Relaxed structures from a DFT study of an O vacancy holding one H in amorphous In-Ga-Zn oxide (In:Ga:Zn = 1:1:2)

They can include metastable forms and reference structures, such as a clean host or a free molecule. Learned potentials proposed many of the starting structures, and made any amorphous part.

A periodic cell (Ga18HIn18O89Zn36, charge +1), relaxed in r2SCAN:
162
Lattice="12.8336 0 0 0 12.8336 0 0 0 12.8336" pbc="T T T"
O 7.816 9.392 0.043
O 2.215 12.571 0.04
O 3.063 7.203 0.077
Zn 4.911 7.92 0.057
Zn 5.721 12.364 0.062
O 11.449 5.422 0.195
O 8.092 5.939 0.225
Zn 11.794 1.664 0.524
O 7.609 12.728 0.67
Zn 8.057 7.681 1.042
Ga 8.277 1.671 1.131
O 3.642 2.114 1.125
O 12.408 12.718 1.111
O 10.076 7.921 1.206
O 0.676 7.155 1.254
O 1.63 10.035 1.337
Zn 3.114 11.176 1.308
Ga 2.171 1.04 1.398
O 10.114 1.492 1.445
O 0.826 2.35 1.425
O 9.92 10.748 1.401
Zn 7.918 10.846 1.396
O 5.511 4.656 1.495
Ga 2.254 6.221 1.481
O 4.912 11.525 1.588
In 11.601 6.658 1.896
O 5.495 7.791 1.859
Zn 4.137 3.544 2.29
In 10.75 12.474 2.31
Zn 10.363 9.272 2.588
O 2.53 4.815 2.722
O 7.792 2.157 2.816
In 6.342 5.98 2.832
Zn 1.103 8.805 2.839
O 2.507 0.015 2.926
Zn 1.006 3.502 2.911
O 7.973 7.209 2.915
O 2.676 7.517 3.012
O 7.145 10.609 3.138
H 11.272 4.364 3.153
O 12.005 8.437 3.196
O 12.013 4.978 3.281
Ga 4.423 8.178 3.274
Ga 5.41 11.168 3.33
Zn 1.046 11.861 3.641
O 9.285 12.575 3.793
O 12.135 12.502 3.901
Zn 6.487 2.88 3.955
O 4.232 9.858 3.962
O 4.596 2.756 4.063
Zn 3.732 0.859 4.257
O 9.436 9.409 4.318
Ga 8.492 11.019 4.337
In 9.198 1.838 4.436
O 4.93 6.679 4.366
O 1.076 10.09 4.41
O 7.088 4.765 4.452
Ga 8.57 7.745 4.542
In 2.928 5.959 4.575
O 5.327 12.541 4.556
O 0.652 3.259 4.758
Zn 11.937 9.526 4.844
O 9.802 6.388 4.922
Ga 8.993 4.657 5.044
Ga 12.619 4.798 5.194
O 0.95 6.236 5.2
Zn 2.77 9.955 5.375
O 7.307 1.668 5.628
Ga 11.683 12.674 5.671
O 7.266 7.732 5.817
Ga 6.546 0.003 5.935
O 3.021 1.439 5.939
O 10.48 1.186 5.999
O 7.77 11.427 5.982
O 11.116 10.935 6.078
Zn 1.211 2.081 6.206
In 4.257 3.008 6.266
O 3.52 4.978 6.269
In 6.303 5.864 6.271
O 2.74 8.128 6.303
O 12.088 8.237 6.348
Ga 0.956 7.521 6.543
O 0.399 0.324 6.561
Zn 10.725 6.722 6.611
O 11.62 4.918 6.695
O 2.901 11.431 6.655
O 8.332 4.925 6.806
Zn 7.055 9.246 7.005
Zn 7.688 2.929 7.071
O 5.973 3.846 7.106
O 5.174 9.662 7.227
Zn 9.387 11.284 7.197
Zn 11.866 9.854 7.54
Ga 4.141 8.161 7.615
Ga 4.421 11.305 7.63
O 5.715 12.639 7.575
Ga 1.456 12.111 7.661
O 1.317 3.335 7.781
O 8.754 9.587 7.755
Zn 10.427 1.559 7.903
O 5.389 6.851 7.934
Zn 2.715 4.701 8.005
O 0.754 6.903 8.248
O 0.7 10.554 8.183
Zn 12.454 4.077 8.273
O 10.216 12.473 8.428
O 8.976 2.795 8.495
O 3.877 2.998 8.453
O 10.039 6.765 8.458
In 8.995 4.969 8.82
O 11.76 2.339 9.064
O 1.704 0.343 9.216
Zn 2.265 2.254 9.154
O 3.255 8.471 9.221
In 5.617 3.63 9.294
O 11.467 9.163 9.305
O 4.103 11.537 9.447
In 9.276 8.71 9.504
Ga 2.004 7.186 9.556
O 6.661 1.847 9.703
O 2.927 5.611 9.679
In 11.808 7.092 9.684
In 5.771 0.001 9.771
O 7.081 5.049 9.756
Zn 6.191 6.843 9.817
O 7.229 8.49 10.048
Zn 0.202 10.264 10.026
Zn 12.832 1.07 10.096
O 12.317 5.07 10.052
Ga 10.504 12.118 10.178
Zn 3.594 9.954 10.492
In 8.487 2.368 10.606
Zn 11.339 3.479 10.701
O 12.278 12.098 10.723
O 9.585 4.248 10.776
Zn 2.796 0.056 10.932
O 9.575 10.663 10.937
O 0.797 7.317 10.965
O 9.584 0.66 11.088
O 2.441 2.131 11.1
O 10.147 7.558 11.121
O 6.782 11.501 11.058
O 1.79 10.227 11.227
O 4.963 3.811 11.396
Ga 6.698 9.651 11.362
O 4.693 0.432 11.56
In 3.607 5.453 11.62
O 5.45 6.471 11.631
O 12.459 2.305 11.71
O 4.926 9.519 11.829
Zn 8.444 12.13 11.827
Zn 0.18 5.592 11.931
Zn 4.189 2.214 12.109
Zn 9.761 5.799 12.123
Zn 1.323 3.03 12.385
In 10.253 9.298 12.438
O 12.281 9.607 12.356
In 6.623 4.672 12.472
O 7.684 2.736 12.558
In 1.329 8.579 12.584
In 0.408 11.426 12.65
O 1.876 4.867 12.712

A periodic cell (Ga18HIn18O89Zn36, charge +1), relaxed in HSE06:
162
Lattice="12.8336 0 0 0 12.8336 0 0 0 12.8336" pbc="T T T"
O 7.817 9.391 0.048
O 2.208 12.572 0.044
O 3.052 7.198 0.061
Zn 4.902 7.91 0.052
Zn 5.726 12.389 0.089
O 11.449 5.429 0.198
O 8.088 5.934 0.193
Zn 11.813 1.652 0.524
O 7.613 12.73 0.67
Zn 8.074 7.662 1.031
Ga 8.287 1.672 1.136
O 3.648 2.12 1.118
O 12.401 12.701 1.111
O 0.672 7.147 1.225
O 10.086 7.923 1.202
O 1.637 10.025 1.319
Zn 3.111 11.181 1.291
Ga 2.187 1.042 1.397
O 10.119 1.479 1.426
O 0.841 2.342 1.416
O 9.924 10.748 1.412
Zn 7.924 10.841 1.403
O 5.548 4.647 1.539
Ga 2.251 6.228 1.467
O 4.905 11.532 1.6
In 11.61 6.669 1.88
O 5.468 7.78 1.862
Zn 4.146 3.541 2.291
In 10.743 12.477 2.305
Zn 10.358 9.265 2.595
O 2.53 4.822 2.705
O 7.81 2.155 2.822
Zn 1.105 8.822 2.83
O 2.503 0.04 2.936
Zn 1.004 3.506 2.896
In 6.324 6.004 2.862
O 7.957 7.215 2.912
O 2.659 7.513 3.002
O 7.141 10.627 3.142
H 11.247 4.395 3.157
O 12.011 8.441 3.185
O 11.988 5.003 3.279
Ga 4.399 8.178 3.269
Ga 5.405 11.167 3.337
Zn 1.037 11.889 3.646
O 9.287 12.58 3.791
O 12.114 12.488 3.897
Zn 6.51 2.9 3.956
O 4.231 9.855 3.96
O 4.617 2.763 4.064
Zn 3.751 0.867 4.267
O 9.415 9.409 4.31
Ga 8.491 11.027 4.334
O 4.902 6.688 4.359
O 1.089 10.108 4.4
In 9.193 1.832 4.455
O 7.084 4.788 4.468
Ga 8.56 7.744 4.536
In 2.924 5.95 4.557
O 5.328 12.529 4.572
O 0.633 3.262 4.736
Zn 11.971 9.524 4.846
O 9.78 6.388 4.933
Ga 8.987 4.655 5.046
Ga 12.62 4.804 5.177
O 0.961 6.23 5.198
Zn 2.771 9.962 5.385
O 7.309 1.656 5.636
Ga 11.677 12.667 5.668
O 7.26 7.726 5.813
O 3.034 1.472 5.937
Ga 6.547 12.828 5.947
O 10.48 1.177 6.001
O 7.779 11.434 5.978
O 11.12 10.929 6.081
Zn 1.214 2.09 6.192
In 4.258 3.037 6.257
O 3.487 4.974 6.252
In 6.339 5.863 6.306
O 2.733 8.14 6.32
O 12.104 8.23 6.342
O 0.411 0.316 6.526
Ga 0.963 7.505 6.544
Zn 10.725 6.713 6.615
O 11.632 4.92 6.679
O 2.905 11.434 6.675
O 8.337 4.92 6.814
Zn 7.051 9.227 7.019
Zn 7.682 2.93 7.067
O 5.969 3.852 7.101
O 5.17 9.665 7.248
Zn 9.387 11.27 7.2
Zn 11.882 9.84 7.538
Ga 4.138 8.162 7.618
Ga 4.422 11.306 7.648
O 5.727 12.624 7.592
Ga 1.449 12.119 7.656
O 1.32 3.331 7.78
O 8.74 9.585 7.783
Zn 10.407 1.545 7.914
O 5.393 6.861 7.928
Zn 2.712 4.702 8.005
O 0.751 6.903 8.249
O 0.689 10.575 8.191
Zn 12.459 4.076 8.265
O 10.214 12.458 8.438
O 8.956 2.788 8.504
O 3.889 3.027 8.451
O 10.037 6.745 8.469
In 8.991 4.956 8.824
Zn 2.291 2.242 9.134
O 11.755 2.339 9.053
O 1.694 0.351 9.206
O 3.248 8.465 9.219
In 5.626 3.62 9.299
O 11.465 9.149 9.3
In 9.282 8.702 9.512
O 4.103 11.547 9.461
Ga 1.994 7.19 9.556
O 6.649 1.841 9.724
O 7.075 5.047 9.714
O 2.92 5.623 9.679
In 11.802 7.09 9.684
Zn 6.203 6.837 9.831
In 5.78 12.823 9.784
O 12.309 5.08 10.05
Zn 0.194 10.274 10.029
Zn 12.823 1.071 10.094
O 7.248 8.479 10.067
Ga 10.497 12.116 10.186
Zn 3.594 9.946 10.491
In 8.473 2.367 10.614
Zn 11.344 3.478 10.684
O 12.268 12.101 10.733
O 9.578 4.23 10.766
Zn 2.803 0.061 10.93
O 0.787 7.329 10.958
O 9.587 10.661 10.954
O 6.793 11.49 11.042
O 9.562 0.66 11.07
O 2.453 2.122 11.089
O 10.156 7.568 11.121
O 1.786 10.224 11.233
O 4.973 3.818 11.403
Ga 6.709 9.649 11.365
O 4.706 0.427 11.566
In 3.607 5.451 11.604
O 5.446 6.449 11.64
O 12.46 2.309 11.706
O 4.939 9.503 11.817
Zn 8.442 12.125 11.826
Zn 0.182 5.605 11.931
Zn 4.194 2.213 12.098
Zn 9.765 5.786 12.113
Zn 1.331 3.022 12.371
In 10.262 9.298 12.442
O 12.281 9.615 12.364
In 6.612 4.661 12.514
O 7.685 2.738 12.567
In 1.32 8.581 12.575
O 1.883 4.864 12.69
In 0.408 11.423 12.653

A periodic cell (Ga18HIn18O89Zn36, charge +1), relaxed in r2SCAN:
162
Lattice="12.8336 0 0 0 12.8336 0 0 0 12.8336" pbc="T T T"
O 7.827 9.369 0.047
O 2.213 12.583 0.041
O 11.442 5.383 0.148
O 3.05 7.206 0.08
Zn 4.896 7.923 0.063
Zn 5.717 12.363 0.075
O 8.085 5.931 0.208
Zn 11.812 1.661 0.551
O 7.607 12.708 0.678
Zn 8.091 7.657 1.041
Ga 8.282 1.656 1.122
O 3.651 2.107 1.125
O 12.415 12.699 1.134
O 0.639 7.146 1.208
O 10.112 7.862 1.221
O 1.616 10.043 1.342
Zn 3.096 11.196 1.327
Ga 2.165 1.06 1.401
O 10.108 1.446 1.417
O 0.815 2.349 1.386
O 9.919 10.706 1.423
Zn 7.916 10.821 1.403
O 5.506 4.639 1.498
Ga 2.223 6.235 1.485
O 4.904 11.519 1.593
In 11.599 6.53 1.941
O 5.443 7.801 1.874
Zn 4.086 3.556 2.288
In 10.741 12.45 2.309
Zn 10.378 9.218 2.605
O 2.528 4.822 2.697
O 7.804 2.163 2.805
Zn 0.784 3.619 2.797
In 6.29 6 2.821
Zn 1.071 8.816 2.84
O 2.507 0.016 2.918
O 7.943 7.2 2.91
O 2.62 7.52 3.035
O 7.135 10.604 3.144
O 12.18 4.993 3.199
O 12.012 8.43 3.236
Ga 4.365 8.184 3.286
Ga 5.401 11.165 3.335
Zn 1.028 11.885 3.626
O 9.282 12.575 3.802
Zn 6.474 2.875 3.91
O 12.121 12.524 3.903
O 4.212 9.868 3.972
O 4.592 2.753 4.055
Zn 3.725 0.86 4.252
O 9.412 9.401 4.322
Ga 8.484 11.018 4.338
In 9.195 1.842 4.428
O 7.043 4.777 4.443
O 4.891 6.687 4.364
O 1.071 10.122 4.413
Ga 8.525 7.754 4.532
In 2.904 5.903 4.558
O 5.325 12.54 4.56
O 0.707 3.273 4.722
Zn 11.952 9.558 4.846
O 9.785 6.405 4.92
Ga 8.925 4.676 4.979
Ga 12.638 4.838 4.977
O 0.99 6.196 5.346
Zn 2.757 9.981 5.381
O 7.303 1.668 5.618
Ga 11.683 12.701 5.672
O 7.238 7.708 5.823
Ga 6.544 0.005 5.937
O 10.496 1.233 6.005
O 3.041 1.43 5.953
O 7.768 11.428 5.987
Zn 1.226 2.102 6.149
O 11.112 10.957 6.074
In 4.298 2.984 6.26
O 3.639 4.996 6.255
In 6.219 5.856 6.26
O 2.724 8.18 6.344
O 12.077 8.249 6.356
H 10.901 4.18 6.487
O 0.403 0.348 6.559
O 11.636 4.803 6.619
Zn 10.622 6.871 6.589
Ga 0.958 7.559 6.584
O 2.904 11.446 6.666
O 8.369 4.916 6.791
Zn 7.718 2.934 7.048
Zn 7.05 9.215 7.028
O 6.003 3.841 7.118
Zn 9.378 11.269 7.19
O 5.181 9.673 7.255
Zn 11.856 9.886 7.544
Ga 4.129 8.185 7.638
Ga 4.423 11.319 7.639
O 5.719 12.648 7.582
O 1.38 3.355 7.749
O 8.78 9.541 7.722
Ga 1.453 12.125 7.657
Zn 10.434 1.533 7.931
O 5.371 6.865 7.948
Zn 2.799 4.712 7.979
O 0.696 10.566 8.181
O 0.723 6.907 8.271
O 3.908 2.992 8.445
Zn 12.603 4.054 8.413
O 10.068 6.745 8.437
O 10.212 12.451 8.43
O 8.994 2.8 8.488
In 8.97 4.981 8.83
Zn 2.301 2.236 9.129
O 11.771 2.349 9.067
O 1.703 0.348 9.214
O 3.242 8.468 9.246
In 5.64 3.618 9.301
O 11.459 9.175 9.3
In 9.277 8.746 9.524
O 4.102 11.544 9.458
Ga 1.995 7.177 9.565
O 6.679 1.837 9.704
O 2.915 5.6 9.675
In 11.801 7.106 9.701
O 7.073 5.066 9.757
Zn 6.178 6.853 9.825
In 5.78 12.83 9.781
O 7.227 8.501 10.036
Zn 0.205 10.266 10.03
Zn 0.005 1.072 10.104
O 12.304 5.074 10.059
Ga 10.507 12.101 10.184
Zn 3.594 9.959 10.504
In 8.499 2.358 10.606
O 12.28 12.099 10.719
Zn 11.327 3.489 10.751
O 9.571 4.245 10.77
Zn 2.802 0.056 10.936
O 9.579 10.646 10.947
O 0.789 7.323 10.968
O 9.583 0.644 11.08
O 2.45 2.132 11.082
O 10.136 7.558 11.113
O 6.791 11.49 11.058
O 1.793 10.235 11.233
O 4.967 3.808 11.39
Ga 6.702 9.644 11.37
O 4.702 0.433 11.566
In 3.607 5.452 11.621
O 5.444 6.474 11.637
O 12.45 2.287 11.706
O 4.932 9.519 11.833
Zn 8.446 12.12 11.835
Zn 0.191 5.623 11.96
Zn 4.187 2.215 12.112
Zn 9.759 5.791 12.127
O 12.279 9.62 12.322
Zn 1.318 3.029 12.357
In 6.618 4.657 12.483
In 10.264 9.274 12.466
O 7.683 2.721 12.554
In 1.319 8.586 12.59
In 0.411 11.432 12.649
O 1.879 4.858 12.696

A periodic cell (Ga18HIn18O89Zn36, charge +1), relaxed in HSE06:
162
Lattice="12.8336 0 0 0 12.8336 0 0 0 12.8336" pbc="T T T"
O 2.206 12.586 0.045
O 11.443 5.39 0.143
O 3.038 7.203 0.064
Zn 4.885 7.914 0.058
O 7.83 9.368 0.051
Zn 5.716 12.399 0.115
O 8.081 5.925 0.176
Zn 11.828 1.648 0.545
O 7.609 12.71 0.676
Zn 8.109 7.636 1.031
Ga 8.292 1.658 1.126
O 3.654 2.115 1.119
O 12.406 12.683 1.13
O 0.638 7.136 1.183
O 10.123 7.862 1.218
O 1.623 10.033 1.326
Zn 3.089 11.206 1.319
Ga 2.177 1.064 1.401
O 10.112 1.431 1.395
O 0.826 2.344 1.379
O 9.923 10.707 1.431
Zn 7.922 10.815 1.408
O 5.545 4.627 1.544
Ga 2.225 6.245 1.475
O 4.895 11.527 1.611
In 11.61 6.535 1.921
O 5.414 7.788 1.877
Zn 4.09 3.556 2.29
In 10.735 12.453 2.303
Zn 10.375 9.213 2.608
O 2.531 4.833 2.683
O 7.826 2.16 2.811
Zn 0.774 3.625 2.784
In 6.273 6.023 2.849
Zn 1.076 8.835 2.836
O 2.502 0.039 2.925
O 7.926 7.208 2.905
O 2.607 7.519 3.028
O 7.133 10.624 3.146
O 12.178 5.011 3.189
O 12.021 8.442 3.226
Ga 4.346 8.183 3.286
Ga 5.398 11.163 3.346
Zn 1.022 11.911 3.636
O 9.287 12.579 3.8
Zn 6.494 2.899 3.903
O 12.102 12.509 3.899
O 4.216 9.862 3.976
O 4.613 2.76 4.055
Zn 3.745 0.87 4.259
O 9.394 9.402 4.312
Ga 8.484 11.027 4.335
O 4.867 6.693 4.362
O 1.087 10.14 4.409
In 9.186 1.832 4.451
O 7.044 4.799 4.454
In 2.902 5.897 4.543
Ga 8.518 7.755 4.524
O 5.325 12.529 4.576
O 0.691 3.272 4.705
Zn 11.983 9.556 4.849
O 9.765 6.406 4.928
Ga 8.92 4.677 4.983
Ga 12.645 4.843 4.96
O 0.997 6.195 5.335
Zn 2.761 9.989 5.395
O 7.306 1.654 5.628
Ga 11.678 12.695 5.669
O 7.235 7.708 5.817
O 3.054 1.46 5.949
O 10.496 1.225 6.006
O 7.777 11.435 5.983
Ga 6.543 12.83 5.951
Zn 1.231 2.11 6.139
O 11.117 10.951 6.079
In 4.295 3.014 6.249
O 3.596 4.988 6.242
In 6.266 5.858 6.294
H 10.912 4.166 6.447
O 2.717 8.191 6.361
O 12.09 8.241 6.352
O 0.414 0.339 6.527
O 11.635 4.793 6.59
Zn 10.624 6.864 6.591
Ga 0.965 7.543 6.583
O 2.908 11.448 6.691
O 8.362 4.924 6.797
Zn 7.707 2.938 7.043
Zn 7.043 9.197 7.043
O 5.994 3.848 7.109
Zn 9.377 11.255 7.194
O 5.175 9.675 7.282
Zn 11.87 9.873 7.544
Ga 4.127 8.184 7.644
O 5.731 12.631 7.602
Ga 4.422 11.32 7.664
Ga 1.445 12.134 7.655
O 1.376 3.348 7.756
O 8.766 9.54 7.753
Zn 10.409 1.521 7.939
O 5.378 6.875 7.94
Zn 2.788 4.71 7.982
O 0.684 10.588 8.192
O 0.722 6.907 8.269
O 3.919 3.019 8.444
Zn 12.594 4.043 8.404
O 10.072 6.719 8.442
O 10.205 12.439 8.44
O 8.971 2.796 8.492
In 8.967 4.968 8.827
Zn 2.326 2.226 9.114
O 11.759 2.346 9.06
O 1.693 0.357 9.206
O 3.237 8.463 9.247
In 5.646 3.611 9.304
O 11.457 9.161 9.296
In 9.283 8.748 9.538
O 4.1 11.558 9.478
Ga 1.985 7.181 9.565
O 6.665 1.834 9.724
O 7.068 5.063 9.713
O 2.911 5.614 9.675
In 11.794 7.101 9.697
Zn 6.193 6.847 9.841
In 5.79 12.82 9.796
O 12.3 5.079 10.05
Zn 0.196 10.274 10.035
Zn 12.829 1.072 10.102
O 7.246 8.489 10.056
Ga 10.498 12.101 10.192
Zn 3.595 9.951 10.507
In 8.483 2.36 10.611
Zn 11.332 3.491 10.736
O 12.268 12.102 10.731
O 9.564 4.227 10.756
Zn 2.812 0.061 10.936
O 0.776 7.335 10.959
O 9.592 10.642 10.962
O 6.807 11.477 11.03
O 9.557 0.645 11.062
O 2.462 2.121 11.075
O 10.144 7.568 11.111
O 1.788 10.231 11.24
O 4.979 3.816 11.398
Ga 6.711 9.642 11.373
O 4.72 0.43 11.576
In 3.607 5.451 11.605
O 5.439 6.453 11.647
O 12.451 2.293 11.701
O 4.944 9.505 11.824
Zn 8.44 12.116 11.832
Zn 0.197 5.634 11.958
Zn 4.192 2.216 12.102
Zn 9.761 5.778 12.113
Zn 1.326 3.021 12.346
O 12.278 9.628 12.332
In 6.606 4.646 12.526
In 10.273 9.273 12.471
O 7.685 2.724 12.562
In 1.309 8.587 12.583
O 1.888 4.855 12.672
In 0.412 11.429 12.653

A periodic cell (Ga18HIn18O89Zn36, charge +1), relaxed in r2SCAN:
162
Lattice="12.8336 0 0 0 12.8336 0 0 0 12.8336" pbc="T T T"
O 2.196 12.596 0.027
O 11.453 5.387 0.133
O 3.047 7.212 0.072
Zn 4.888 7.931 0.054
O 7.828 9.342 0.069
Zn 5.718 12.361 0.057
O 8.084 5.931 0.18
Zn 11.811 1.662 0.536
O 7.607 12.72 0.69
Ga 8.293 1.665 1.121
O 3.652 2.101 1.109
Zn 8.104 7.621 1.087
O 12.404 12.7 1.132
O 0.637 7.162 1.223
O 10.107 7.847 1.245
O 1.611 10.055 1.333
Zn 3.092 11.203 1.302
Ga 2.16 1.067 1.393
O 10.113 1.456 1.421
O 0.811 2.358 1.387
O 5.422 4.67 1.419
O 9.913 10.694 1.428
Zn 7.913 10.817 1.399
Ga 2.216 6.238 1.47
O 4.893 11.543 1.581
In 11.605 6.516 1.945
O 5.453 7.856 1.87
Zn 4.058 3.555 2.27
In 10.726 12.447 2.303
Zn 10.375 9.213 2.622
O 2.529 4.833 2.684
O 7.845 2.216 2.815
Zn 0.772 3.627 2.808
In 6.194 6.012 2.755
Zn 1.073 8.815 2.827
O 2.487 0.015 2.908
O 7.955 7.03 2.942
O 2.627 7.534 3.02
O 7.116 10.604 3.13
O 12.196 5.002 3.223
O 12.018 8.444 3.237
Ga 4.356 8.219 3.283
Ga 5.394 11.193 3.319
Zn 1 11.876 3.581
O 9.251 12.559 3.78
Zn 6.354 2.567 3.861
O 12.107 12.532 3.896
O 4.501 2.696 4.036
O 4.21 9.9 3.968
Zn 3.644 0.823 4.295
H 7.697 4.584 4.318
O 4.882 6.712 4.347
O 9.359 9.345 4.306
Ga 8.475 10.985 4.324
In 9.227 1.842 4.435
O 6.729 4.623 4.373
O 1.085 10.133 4.397
In 2.905 5.908 4.539
Ga 8.565 7.641 4.548
O 5.332 12.579 4.538
O 0.768 3.316 4.736
Zn 11.98 9.565 4.838
Ga 12.65 4.856 5.027
O 9.923 6.443 4.989
O 1.019 6.224 5.349
Zn 2.759 10.006 5.375
Ga 9.753 4.578 5.463
O 7.302 1.654 5.581
Ga 11.687 12.681 5.672
O 7.251 7.633 5.822
Ga 6.554 12.818 5.933
O 10.45 1.154 6.018
O 3.022 1.42 6.004
O 7.766 11.408 5.974
O 11.11 10.94 6.059
Zn 1.206 2.119 6.165
O 3.656 5.019 6.25
In 4.266 2.996 6.261
In 6.196 5.838 6.268
O 2.764 8.21 6.341
O 12.159 8.314 6.37
O 11.464 4.827 6.487
O 0.399 0.355 6.553
Ga 1.014 7.584 6.587
Zn 10.772 6.94 6.652
O 2.924 11.463 6.661
O 8.398 4.874 6.759
Zn 7.711 2.937 7.006
Zn 7.065 9.161 7.014
O 5.998 3.837 7.107
O 5.209 9.674 7.245
Zn 9.372 11.252 7.179
Ga 4.148 8.199 7.647
Zn 11.878 9.927 7.553
Ga 4.443 11.314 7.634
O 5.734 12.651 7.578
O 1.309 3.407 7.746
O 8.783 9.522 7.714
Ga 1.477 12.157 7.653
Zn 10.394 1.514 7.926
Zn 2.741 4.741 7.962
O 5.389 6.878 7.951
Zn 12.41 4.062 8.207
O 0.716 10.604 8.188
O 0.75 6.932 8.267
O 3.869 3.029 8.431
O 10.061 6.758 8.449
O 10.205 12.423 8.431
O 8.956 2.779 8.478
In 8.973 4.973 8.816
O 11.747 2.341 9.029
Zn 2.242 2.307 9.132
O 1.704 0.387 9.208
In 5.619 3.619 9.286
O 3.257 8.485 9.25
O 11.47 9.182 9.296
O 4.11 11.543 9.447
In 9.283 8.739 9.523
Ga 2.01 7.19 9.571
O 6.653 1.842 9.719
O 7.069 5.061 9.743
O 2.939 5.619 9.664
In 11.809 7.108 9.7
Zn 6.186 6.857 9.828
In 5.777 12.827 9.785
O 12.296 5.067 9.975
O 7.234 8.505 10.046
Zn 0.212 10.274 10.025
Zn 12.816 1.075 10.078
Ga 10.498 12.088 10.187
Zn 3.595 9.976 10.511
In 8.488 2.358 10.598
Zn 11.346 3.494 10.69
O 12.275 12.104 10.715
O 9.574 4.236 10.752
Zn 2.786 0.101 10.929
O 0.79 7.313 10.967
O 9.571 10.641 10.962
O 9.575 0.642 11.073
O 2.449 2.168 11.076
O 10.145 7.56 11.119
O 6.784 11.494 11.085
O 1.787 10.227 11.234
O 4.965 3.813 11.37
Ga 6.71 9.639 11.387
O 4.687 0.436 11.559
In 3.605 5.453 11.618
O 5.441 6.484 11.631
O 12.441 2.29 11.688
O 4.934 9.534 11.839
Zn 8.448 12.125 11.848
Zn 0.181 5.597 11.909
Zn 4.191 2.225 12.1
Zn 9.765 5.78 12.113
O 12.267 9.621 12.329
Zn 1.304 3.035 12.356
In 6.617 4.665 12.446
In 10.253 9.26 12.48
O 7.681 2.725 12.555
In 1.304 8.585 12.588
In 0.401 11.434 12.644
O 1.868 4.868 12.684

A periodic cell (Ga18HIn18O89Zn36, charge +1), relaxed in HSE06:
162
Lattice="12.8336 0 0 0 12.8336 0 0 0 12.8336" pbc="T T T"
Zn 4.877 7.92 0.046
O 2.187 12.601 0.033
O 11.451 5.39 0.13
O 8.078 5.923 0.15
O 3.035 7.207 0.057
O 7.832 9.343 0.071
Zn 5.722 12.377 0.077
Zn 11.827 1.651 0.536
O 7.611 12.721 0.69
Ga 8.301 1.665 1.128
O 3.645 2.114 1.105
Zn 8.119 7.601 1.073
O 12.399 12.685 1.131
O 0.631 7.15 1.188
O 10.117 7.847 1.239
O 1.614 10.049 1.315
Zn 3.083 11.218 1.296
Ga 2.166 1.074 1.396
O 10.116 1.439 1.401
O 0.816 2.357 1.384
O 9.92 10.697 1.431
Zn 7.92 10.811 1.406
O 5.458 4.663 1.469
Ga 2.214 6.25 1.463
O 4.886 11.547 1.589
In 11.614 6.519 1.925
O 5.426 7.852 1.869
Zn 4.058 3.559 2.276
In 10.724 12.449 2.298
Zn 10.376 9.209 2.619
O 2.526 4.847 2.675
O 7.867 2.213 2.824
Zn 0.757 3.635 2.799
In 6.173 6.042 2.787
Zn 1.073 8.839 2.821
O 2.484 0.038 2.915
O 7.939 7.039 2.936
O 2.606 7.538 3.006
O 7.114 10.621 3.133
O 12.183 5.018 3.213
O 12.024 8.455 3.227
Ga 4.329 8.222 3.274
Ga 5.391 11.191 3.322
Zn 0.996 11.905 3.595
O 9.258 12.562 3.777
Zn 6.388 2.607 3.881
O 12.088 12.516 3.895
O 4.53 2.71 4.038
O 4.206 9.899 3.962
Zn 3.671 0.84 4.297
H 7.717 4.629 4.29
O 4.849 6.726 4.334
O 9.347 9.348 4.292
Ga 8.476 10.994 4.32
O 6.756 4.659 4.388
O 1.096 10.152 4.394
In 9.225 1.832 4.452
In 2.899 5.912 4.53
Ga 8.565 7.646 4.533
O 5.333 12.566 4.55
O 0.732 3.309 4.722
Zn 12.008 9.562 4.842
Ga 12.645 4.861 5.012
O 9.898 6.434 4.996
O 1.015 6.224 5.332
Zn 2.763 10.011 5.386
Ga 9.75 4.57 5.467
O 7.306 1.643 5.589
Ga 11.682 12.673 5.671
O 7.26 7.634 5.814
Ga 6.552 12.811 5.941
O 10.452 1.148 6.019
O 3.033 1.452 5.995
O 7.776 11.416 5.968
O 11.114 10.934 6.066
Zn 1.208 2.123 6.153
O 3.59 5.008 6.24
In 4.254 3.032 6.251
In 6.307 5.829 6.332
O 2.755 8.213 6.35
O 12.166 8.303 6.368
O 0.409 0.341 6.526
O 11.462 4.828 6.47
Ga 1.016 7.565 6.584
Zn 10.773 6.925 6.652
O 2.926 11.464 6.683
O 8.4 4.879 6.777
Zn 7.703 2.929 7.012
Zn 7.058 9.15 7.023
O 5.991 3.84 7.096
Zn 9.372 11.241 7.183
O 5.202 9.672 7.255
Ga 4.151 8.189 7.638
Zn 11.894 9.912 7.553
Ga 4.444 11.311 7.65
O 5.747 12.632 7.591
O 8.765 9.525 7.744
Ga 1.469 12.16 7.653
O 1.305 3.39 7.752
Zn 10.378 1.502 7.936
O 5.407 6.885 7.941
Zn 2.721 4.739 7.968
Zn 12.414 4.055 8.21
O 0.706 10.619 8.201
O 0.749 6.923 8.262
O 3.882 3.054 8.43
O 10.2 12.412 8.441
O 8.939 2.774 8.487
O 10.062 6.738 8.457
In 8.978 4.96 8.826
O 11.737 2.339 9.026
Zn 2.271 2.289 9.116
O 1.695 0.39 9.204
O 3.256 8.473 9.238
In 5.624 3.611 9.291
O 11.466 9.167 9.291
In 9.289 8.736 9.531
O 4.116 11.547 9.458
Ga 2.001 7.193 9.566
O 6.642 1.836 9.732
O 7.063 5.059 9.687
O 2.932 5.63 9.667
In 11.803 7.105 9.698
Zn 6.2 6.851 9.844
In 5.784 12.816 9.796
O 12.284 5.075 9.973
Zn 0.202 10.282 10.034
Zn 12.808 1.075 10.08
O 7.253 8.494 10.065
Ga 10.491 12.088 10.194
Zn 3.596 9.963 10.504
In 8.471 2.355 10.606
Zn 11.349 3.493 10.682
O 9.565 4.215 10.747
O 12.263 12.106 10.728
Zn 2.791 0.105 10.932
O 0.781 7.327 10.955
O 9.58 10.638 10.974
O 9.552 0.643 11.056
O 2.459 2.159 11.069
O 10.152 7.569 11.117
O 6.791 11.487 11.077
O 1.787 10.224 11.239
O 4.977 3.819 11.38
Ga 6.721 9.637 11.39
O 4.698 0.433 11.561
In 3.603 5.449 11.604
O 5.435 6.459 11.641
O 12.444 2.294 11.686
O 4.947 9.514 11.822
Zn 8.446 12.121 11.848
Zn 0.186 5.617 11.915
Zn 4.192 2.223 12.094
Zn 9.766 5.77 12.103
Zn 1.312 3.028 12.347
O 12.267 9.629 12.331
In 6.602 4.65 12.498
In 10.262 9.26 12.48
O 7.679 2.724 12.566
In 1.297 8.588 12.58
In 0.401 11.43 12.65
O 1.875 4.864 12.662
